Relaxed surfaces of Si3WTiB14Ta11 (Pmmn)

Miller indices refer to the conventional cell with roughly a = 3.3 Å, b = 3.1 Å, c = 63.8 Å. A slab's termination, or an adsorbate's site, needn't be the most stable one. Unless it was free, the lattice is the bulk crystal's, which may come from another functional.

A (001) slab with B28Si2Ta22Ti2 beyond the crystal's formula (56 B, 8 Si, 44 Ta, 4 Ti and 2 W atoms), relaxed in PBEsol:
114
Lattice="3.1372 0 0 0 3.26 0 0 0 133.4874" pbc="T T F"
Si 0.784 0.815 7.478
Ti 2.353 2.445 8.821
B 0.784 0.815 9.575
B 2.353 0.815 10.567
Ta 0.784 2.445 11.304
Ta 2.353 0.815 13.112
B 0.784 2.445 13.832
B 2.353 2.445 14.802
Ta 0.784 0.815 15.704
B 2.353 2.445 16.598
B 0.784 2.445 17.563
Ta 2.353 0.815 18.29
Ta 0.784 2.445 20.094
B 2.353 0.815 20.827
B 0.784 0.815 21.878
Ta 2.353 2.445 22.611
Ta 0.784 0.815 24.416
B 2.353 2.445 25.14
B 0.784 2.445 26.107
Ta 2.353 0.815 27.004
B 0.784 2.445 27.901
B 2.353 2.445 28.867
Ta 0.784 0.815 29.59
Ta 2.353 2.445 31.397
B 0.784 0.815 32.133
B 2.353 0.815 33.181
Ta 0.784 2.445 33.915
Ta 2.353 0.815 35.72
B 0.784 2.445 36.454
B 2.353 2.445 37.501
Ta 0.784 0.815 38.238
Ta 2.353 2.445 40.044
B 0.784 0.815 40.768
B 2.353 0.815 41.734
Ta 0.784 2.445 42.631
B 2.353 0.815 43.528
B 0.784 0.815 44.496
Ta 2.353 2.445 45.218
Ta 0.784 0.815 47.024
B 2.353 2.445 47.754
B 0.784 2.445 48.808
Ta 2.353 0.815 49.538
Ta 0.784 2.445 51.343
B 2.353 0.815 52.068
B 0.784 0.815 53.035
Ta 2.353 2.445 53.932
B 0.784 0.815 54.829
B 2.353 0.815 55.794
Ta 0.784 2.445 56.516
Ta 2.353 0.815 58.328
B 0.784 2.445 59.089
B 2.353 2.445 60.032
Ti 0.784 0.815 60.816
Si 2.353 2.445 62.177
Si 0.784 0.815 63.451
W 2.353 2.445 64.793
Si 0.784 0.815 66.078
Si 2.353 2.445 67.41
W 0.784 0.815 68.695
Si 2.353 2.445 70.036
Si 0.784 0.815 71.31
Ti 2.353 2.445 72.671
B 0.784 0.815 73.456
B 2.353 0.815 74.399
Ta 0.784 2.445 75.16
Ta 2.353 0.815 76.972
B 0.784 2.445 77.694
B 2.353 2.445 78.658
Ta 0.784 0.815 79.555
B 2.353 2.445 80.453
B 0.784 2.445 81.419
Ta 2.353 0.815 82.144
Ta 0.784 2.445 83.949
B 2.353 0.815 84.679
B 0.784 0.815 85.734
Ta 2.353 2.445 86.464
Ta 0.784 0.815 88.269
B 2.353 2.445 88.992
B 0.784 2.445 89.96
Ta 2.353 0.815 90.856
B 0.784 2.445 91.754
B 2.353 2.445 92.719
Ta 0.784 0.815 93.443
Ta 2.353 2.445 95.25
B 0.784 0.815 95.987
B 2.353 0.815 97.034
Ta 0.784 2.445 97.768
Ta 2.353 0.815 99.573
B 0.784 2.445 100.306
B 2.353 2.445 101.354
Ta 0.784 0.815 102.09
Ta 2.353 2.445 103.897
B 0.784 0.815 104.62
B 2.353 0.815 105.586
Ta 0.784 2.445 106.484
B 2.353 0.815 107.38
B 0.784 0.815 108.348
Ta 2.353 2.445 109.071
Ta 0.784 0.815 110.876
B 2.353 2.445 111.609
B 0.784 2.445 112.66
Ta 2.353 0.815 113.393
Ta 0.784 2.445 115.198
B 2.353 0.815 115.924
B 0.784 0.815 116.889
Ta 2.353 2.445 117.784
B 0.784 0.815 118.686
B 2.353 0.815 119.655
Ta 0.784 2.445 120.376
Ta 2.353 0.815 122.183
B 0.784 2.445 122.921
B 2.353 2.445 123.912
Ti 0.784 0.815 124.666
Si 2.353 2.445 126.009

A (001) slab with Si2 beyond the crystal's formula (56 B, 14 Si, 44 Ta, 4 Ti and 4 W atoms), relaxed in PBEsol:
122
Lattice="3.1372 0 0 0 6.52 0 0 0 80.0931" pbc="T T F"
Si 0.784 0.815 7.477
Si 2.353 2.401 8.756
Si 2.353 5.749 8.756
W 0.784 4.075 10.042
W 0.784 0.815 10.11
Si 2.353 2.464 11.387
Si 2.353 5.686 11.386
Si 0.784 4.075 12.646
Si 0.784 0.815 12.682
Ti 2.353 2.453 14.041
Ti 2.353 5.697 14.041
B 0.784 0.815 14.826
B 0.784 4.075 14.822
B 2.353 0.815 15.766
B 2.353 4.075 15.77
Ta 0.784 2.446 16.53
Ta 0.784 5.704 16.53
Ta 2.353 0.815 18.343
Ta 2.353 4.075 18.343
B 0.784 2.445 19.063
B 0.784 5.705 19.063
B 2.353 2.445 20.03
B 2.353 5.705 20.03
Ta 0.784 0.815 20.927
Ta 0.784 4.075 20.927
B 2.353 2.445 21.824
B 2.353 5.705 21.824
B 0.784 2.445 22.791
B 0.784 5.705 22.791
Ta 2.353 0.815 23.516
Ta 2.353 4.075 23.516
Ta 0.784 2.445 25.321
Ta 0.784 5.705 25.321
B 2.353 0.815 26.053
B 2.353 4.075 26.053
B 0.784 0.815 27.106
B 0.784 4.075 27.106
Ta 2.353 2.445 27.837
Ta 2.353 5.705 27.837
Ta 0.784 0.815 29.643
Ta 0.784 4.075 29.643
B 2.353 2.445 30.366
B 2.353 5.705 30.366
B 0.784 2.445 31.334
B 0.784 5.705 31.334
Ta 2.353 0.815 32.231
Ta 2.353 4.075 32.231
B 0.784 2.445 33.129
B 0.784 5.705 33.129
B 2.353 2.445 34.095
B 2.353 5.705 34.095
Ta 0.784 0.815 34.818
Ta 0.784 4.075 34.818
Ta 2.353 2.445 36.626
Ta 2.353 5.705 36.626
B 0.784 0.815 37.363
B 0.784 4.075 37.363
B 2.353 0.815 38.41
B 2.353 4.075 38.41
Ta 0.784 2.445 39.144
Ta 0.784 5.705 39.144
Ta 2.353 0.815 40.949
Ta 2.353 4.075 40.949
B 0.784 2.445 41.683
B 0.784 5.705 41.683
B 2.353 2.445 42.73
B 2.353 5.705 42.73
Ta 0.784 0.815 43.468
Ta 0.784 4.075 43.468
Ta 2.353 2.445 45.275
Ta 2.353 5.705 45.275
B 0.784 0.815 45.998
B 0.784 4.075 45.998
B 2.353 0.815 46.964
B 2.353 4.075 46.964
Ta 0.784 2.445 47.862
Ta 0.784 5.705 47.862
B 2.353 0.815 48.759
B 2.353 4.075 48.759
B 0.784 0.815 49.727
B 0.784 4.075 49.727
Ta 2.353 2.445 50.45
Ta 2.353 5.705 50.45
Ta 0.784 0.815 52.256
Ta 0.784 4.075 52.256
B 2.353 2.445 52.987
B 2.353 5.705 52.987
B 0.784 2.445 54.04
B 0.784 5.705 54.04
Ta 2.353 0.815 54.772
Ta 2.353 4.075 54.772
Ta 0.784 2.445 56.577
Ta 0.784 5.705 56.577
B 2.353 0.815 57.302
B 2.353 4.075 57.302
B 0.784 0.815 58.269
B 0.784 4.075 58.269
Ta 2.353 2.445 59.166
Ta 2.353 5.705 59.166
B 0.784 0.815 60.063
B 0.784 4.075 60.063
B 2.353 0.815 61.03
B 2.353 4.075 61.03
Ta 0.784 2.445 61.75
Ta 0.784 5.705 61.75
Ta 2.353 0.816 63.563
Ta 2.353 4.074 63.563
B 0.784 2.445 64.323
B 0.784 5.705 64.327
B 2.353 2.445 65.271
B 2.353 5.705 65.267
Ti 0.784 0.823 66.052
Ti 0.784 4.067 66.052
Si 2.353 2.445 67.447
Si 2.353 5.705 67.411
Si 0.784 0.834 68.707
Si 0.784 4.056 68.707
W 2.353 5.705 69.983
W 2.353 2.445 70.051
Si 0.784 0.771 71.337
Si 0.784 4.119 71.337
Si 2.353 5.705 72.616

A (001) slab with B24Ta20 beyond the crystal's formula (52 B, 6 Si, 42 Ta, 2 Ti and 2 W atoms), relaxed in PBEsol:
104
Lattice="3.1372 0 0 0 3.26 0 0 0 122.1584" pbc="T T F"
Ta 2.353 0.815 7.483
B 0.784 2.445 8.172
B 2.353 2.445 9.094
Ta 0.784 0.815 10.029
B 2.353 2.445 10.922
B 0.784 2.445 11.883
Ta 2.353 0.815 12.616
Ta 0.784 2.445 14.419
B 2.353 0.815 15.153
B 0.784 0.815 16.201
Ta 2.353 2.445 16.939
Ta 0.784 0.815 18.741
B 2.353 2.445 19.466
B 0.784 2.445 20.433
Ta 2.353 0.815 21.331
B 0.784 2.445 22.228
B 2.353 2.445 23.194
Ta 0.784 0.815 23.917
Ta 2.353 2.445 25.725
B 0.784 0.815 26.461
B 2.353 0.815 27.509
Ta 0.784 2.445 28.243
Ta 2.353 0.815 30.048
B 0.784 2.445 30.782
B 2.353 2.445 31.829
Ta 0.784 0.815 32.567
Ta 2.353 2.445 34.374
B 0.784 0.815 35.098
B 2.353 0.815 36.063
Ta 0.784 2.445 36.961
B 2.353 0.815 37.858
B 0.784 0.815 38.826
Ta 2.353 2.445 39.549
Ta 0.784 0.815 41.355
B 2.353 2.445 42.085
B 0.784 2.445 43.14
Ta 2.353 0.815 43.87
Ta 0.784 2.445 45.676
B 2.353 0.815 46.401
B 0.784 0.815 47.367
Ta 2.353 2.445 48.265
B 0.784 0.815 49.162
B 2.353 0.815 50.127
Ta 0.784 2.445 50.849
Ta 2.353 0.815 52.662
B 0.784 2.445 53.424
B 2.353 2.445 54.367
Ti 0.784 0.815 55.151
Si 2.353 2.445 56.513
Si 0.784 0.815 57.787
W 2.353 2.445 59.128
Si 0.784 0.815 60.413
Si 2.353 2.445 61.745
W 0.784 0.815 63.03
Si 2.353 2.445 64.371
Si 0.784 0.815 65.646
Ti 2.353 2.445 67.008
B 0.784 0.815 67.792
B 2.353 0.815 68.735
Ta 0.784 2.445 69.496
Ta 2.353 0.815 71.309
B 0.784 2.445 72.032
B 2.353 2.445 72.996
Ta 0.784 0.815 73.893
B 2.353 2.445 74.791
B 0.784 2.445 75.757
Ta 2.353 0.815 76.483
Ta 0.784 2.445 78.288
B 2.353 0.815 79.019
B 0.784 0.815 80.073
Ta 2.353 2.445 80.803
Ta 0.784 0.815 82.61
B 2.353 2.445 83.332
B 0.784 2.445 84.301
Ta 2.353 0.815 85.197
B 0.784 2.445 86.095
B 2.353 2.445 87.061
Ta 0.784 0.815 87.785
Ta 2.353 2.445 89.592
B 0.784 0.815 90.329
B 2.353 0.815 91.376
Ta 0.784 2.445 92.11
Ta 2.353 0.815 93.916
B 0.784 2.445 94.649
B 2.353 2.445 95.697
Ta 0.784 0.815 96.433
Ta 2.353 2.445 98.241
B 0.784 0.815 98.964
B 2.353 0.815 99.93
Ta 0.784 2.445 100.827
B 2.353 0.815 101.725
B 0.784 0.815 102.692
Ta 2.353 2.445 103.417
Ta 0.784 0.815 105.219
B 2.353 2.445 105.957
B 0.784 2.445 107.005
Ta 2.353 0.815 107.74
Ta 0.784 2.445 109.543
B 2.353 0.815 110.275
B 0.784 0.815 111.236
Ta 2.353 2.445 112.129
B 0.784 0.815 113.064
B 2.353 0.815 113.986
Ta 0.784 2.445 114.675

A (001) slab with Si4W2 beyond the crystal's formula (28 B, 10 Si, 22 Ta, 2 Ti and 4 W atoms), relaxed in PBEsol:
66
Lattice="3.1372 0 0 0 3.26 0 0 0 85.3536" pbc="T T F"
Si 0.784 0.815 7.557
W 2.353 2.445 8.822
Si 0.784 0.815 10.092
Si 2.353 2.445 11.398
W 0.784 0.815 12.695
Si 2.353 2.445 14.034
Si 0.784 0.815 15.315
Ti 2.353 2.445 16.674
B 0.784 0.815 17.459
B 2.353 0.815 18.403
Ta 0.784 2.445 19.164
Ta 2.353 0.815 20.976
B 0.784 2.445 21.698
B 2.353 2.445 22.663
Ta 0.784 0.815 23.561
B 2.353 2.445 24.458
B 0.784 2.445 25.424
Ta 2.353 0.815 26.149
Ta 0.784 2.445 27.955
B 2.353 0.815 28.685
B 0.784 0.815 29.739
Ta 2.353 2.445 30.47
Ta 0.784 0.815 32.276
B 2.353 2.445 32.998
B 0.784 2.445 33.966
Ta 2.353 0.815 34.863
B 0.784 2.445 35.76
B 2.353 2.445 36.726
Ta 0.784 0.815 37.45
Ta 2.353 2.445 39.256
B 0.784 0.815 39.994
B 2.353 0.815 41.04
Ta 0.784 2.445 41.774
Ta 2.353 0.815 43.579
B 0.784 2.445 44.313
B 2.353 2.445 45.36
Ta 0.784 0.815 46.097
Ta 2.353 2.445 47.904
B 0.784 0.815 48.628
B 2.353 0.815 49.593
Ta 0.784 2.445 50.491
B 2.353 0.815 51.387
B 0.784 0.815 52.356
Ta 2.353 2.445 53.078
Ta 0.784 0.815 54.884
B 2.353 2.445 55.615
B 0.784 2.445 56.668
Ta 2.353 0.815 57.399
Ta 0.784 2.445 59.204
B 2.353 0.815 59.93
B 0.784 0.815 60.896
Ta 2.353 2.445 61.793
B 0.784 0.815 62.691
B 2.353 0.815 63.656
Ta 0.784 2.445 64.378
Ta 2.353 0.815 66.19
B 0.784 2.445 66.951
B 2.353 2.445 67.895
Ti 0.784 0.815 68.68
Si 2.353 2.445 70.039
Si 0.784 0.815 71.319
W 2.353 2.445 72.658
Si 0.784 0.815 73.955
Si 2.353 2.445 75.261
W 0.784 0.815 76.532
Si 2.353 2.445 77.797

A (001) slab with Si6W2 beyond the crystal's formula (28 B, 12 Si, 22 Ta, 2 Ti and 4 W atoms), relaxed in PBEsol:
68
Lattice="3.1372 0 0 0 3.26 0 0 0 87.8994" pbc="T T F"
Si 2.353 2.445 7.401
Si 0.784 0.815 8.689
W 2.353 2.445 10.045
Si 0.784 0.815 11.336
Si 2.353 2.445 12.673
W 0.784 0.815 13.971
Si 2.353 2.445 15.306
Si 0.784 0.815 16.581
Ti 2.353 2.445 17.947
B 0.784 0.815 18.728
B 2.353 0.815 19.674
Ta 0.784 2.445 20.433
Ta 2.353 0.815 22.247
B 0.784 2.445 22.968
B 2.353 2.445 23.934
Ta 0.784 0.815 24.831
B 2.353 2.445 25.729
B 0.784 2.445 26.695
Ta 2.353 0.815 27.421
Ta 0.784 2.445 29.226
B 2.353 0.815 29.957
B 0.784 0.815 31.011
Ta 2.353 2.445 31.741
Ta 0.784 0.815 33.547
B 2.353 2.445 34.27
B 0.784 2.445 35.238
Ta 2.353 0.815 36.135
B 0.784 2.445 37.032
B 2.353 2.445 37.998
Ta 0.784 0.815 38.722
Ta 2.353 2.445 40.529
B 0.784 0.815 41.266
B 2.353 0.815 42.313
Ta 0.784 2.445 43.047
Ta 2.353 0.815 44.852
B 0.784 2.445 45.587
B 2.353 2.445 46.633
Ta 0.784 0.815 47.371
Ta 2.353 2.445 49.178
B 0.784 0.815 49.901
B 2.353 0.815 50.867
Ta 0.784 2.445 51.765
B 2.353 0.815 52.661
B 0.784 0.815 53.629
Ta 2.353 2.445 54.352
Ta 0.784 0.815 56.158
B 2.353 2.445 56.889
B 0.784 2.445 57.943
Ta 2.353 0.815 58.674
Ta 0.784 2.445 60.479
B 2.353 0.815 61.204
B 0.784 0.815 62.171
Ta 2.353 2.445 63.068
B 0.784 0.815 63.965
B 2.353 0.815 64.931
Ta 0.784 2.445 65.652
Ta 2.353 0.815 67.466
B 0.784 2.445 68.226
B 2.353 2.445 69.171
Ti 0.784 0.815 69.952
Si 2.353 2.445 71.319
Si 0.784 0.815 72.594
W 2.353 2.445 73.928
Si 0.784 0.815 75.226
Si 2.353 2.445 76.564
W 0.784 0.815 77.854
Si 2.353 2.445 79.211
Si 0.784 0.815 80.498

A (001) slab (28 B, 6 Si, 22 Ta, 2 Ti and 2 W atoms), relaxed in PBEsol:
60
Lattice="3.1372 0 0 0 3.26 0 0 0 77.4314" pbc="T T F"
Si 2.353 2.445 7.523
W 0.784 0.815 8.754
Si 2.353 2.445 10.072
Si 0.784 0.815 11.327
Ti 2.353 2.445 12.7
B 0.784 0.815 13.487
B 2.353 0.815 14.43
Ta 0.784 2.445 15.192
Ta 2.353 0.815 17.005
B 0.784 2.445 17.725
B 2.353 2.445 18.693
Ta 0.784 0.815 19.59
B 2.353 2.445 20.487
B 0.784 2.445 21.454
Ta 2.353 0.815 22.18
Ta 0.784 2.445 23.986
B 2.353 0.815 24.718
B 0.784 0.815 25.771
Ta 2.353 2.445 26.503
Ta 0.784 0.815 28.309
B 2.353 2.445 29.033
B 0.784 2.445 30.001
Ta 2.353 0.815 30.898
B 0.784 2.445 31.796
B 2.353 2.445 32.762
Ta 0.784 0.815 33.486
Ta 2.353 2.445 35.294
B 0.784 0.815 36.031
B 2.353 0.815 37.078
Ta 0.784 2.445 37.813
Ta 2.353 0.815 39.619
B 0.784 2.445 40.353
B 2.353 2.445 41.4
Ta 0.784 0.815 42.138
Ta 2.353 2.445 43.946
B 0.784 0.815 44.67
B 2.353 0.815 45.636
Ta 0.784 2.445 46.534
B 2.353 0.815 47.431
B 0.784 0.815 48.399
Ta 2.353 2.445 49.122
Ta 0.784 0.815 50.929
B 2.353 2.445 51.66
B 0.784 2.445 52.714
Ta 2.353 0.815 53.445
Ta 0.784 2.445 55.251
B 2.353 0.815 55.977
B 0.784 0.815 56.944
Ta 2.353 2.445 57.841
B 0.784 0.815 58.739
B 2.353 0.815 59.706
Ta 0.784 2.445 60.426
Ta 2.353 0.815 62.24
B 0.784 2.445 63.001
B 2.353 2.445 63.945
Ti 0.784 0.815 64.732
Si 2.353 2.445 66.105
Si 0.784 0.815 67.359
W 2.353 2.445 68.677
Si 0.784 0.815 69.908

A (001) slab with Si2 beyond the crystal's formula (28 B, 8 Si, 22 Ta, 2 Ti and 2 W atoms), relaxed in PBEsol:
62
Lattice="3.1372 0 0 0 3.26 0 0 0 80.0931" pbc="T T F"
Si 0.784 0.815 7.414
Si 2.353 2.445 8.71
W 0.784 0.815 10.045
Si 2.353 2.445 11.383
Si 0.784 0.815 12.666
Ti 2.353 2.445 14.041
B 0.784 0.815 14.816
B 2.353 0.815 15.766
Ta 0.784 2.445 16.525
Ta 2.353 0.815 18.34
B 0.784 2.445 19.06
B 2.353 2.445 20.027
Ta 0.784 0.815 20.924
B 2.353 2.445 21.822
B 0.784 2.445 22.788
Ta 2.353 0.815 23.514
Ta 0.784 2.445 25.319
B 2.353 0.815 26.051
B 0.784 0.815 27.104
Ta 2.353 2.445 27.836
Ta 0.784 0.815 29.642
B 2.353 2.445 30.365
B 0.784 2.445 31.333
Ta 2.353 0.815 32.23
B 0.784 2.445 33.128
B 2.353 2.445 34.094
Ta 0.784 0.815 34.818
Ta 2.353 2.445 36.625
B 0.784 0.815 37.362
B 2.353 0.815 38.409
Ta 0.784 2.445 39.144
Ta 2.353 0.815 40.949
B 0.784 2.445 41.684
B 2.353 2.445 42.731
Ta 0.784 0.815 43.468
Ta 2.353 2.445 45.276
B 0.784 0.815 45.999
B 2.353 0.815 46.965
Ta 0.784 2.445 47.863
B 2.353 0.815 48.76
B 0.784 0.815 49.728
Ta 2.353 2.445 50.451
Ta 0.784 0.815 52.258
B 2.353 2.445 52.989
B 0.784 2.445 54.042
Ta 2.353 0.815 54.774
Ta 0.784 2.445 56.579
B 2.353 0.815 57.305
B 0.784 0.815 58.271
Ta 2.353 2.445 59.169
B 0.784 0.815 60.066
B 2.353 0.815 61.033
Ta 0.784 2.445 61.753
Ta 2.353 0.815 63.569
B 0.784 2.445 64.327
B 2.353 2.445 65.277
Ti 0.784 0.815 66.052
Si 2.353 2.445 67.427
Si 0.784 0.815 68.71
W 2.353 2.445 70.048
Si 0.784 0.815 71.383
Si 2.353 2.445 72.679
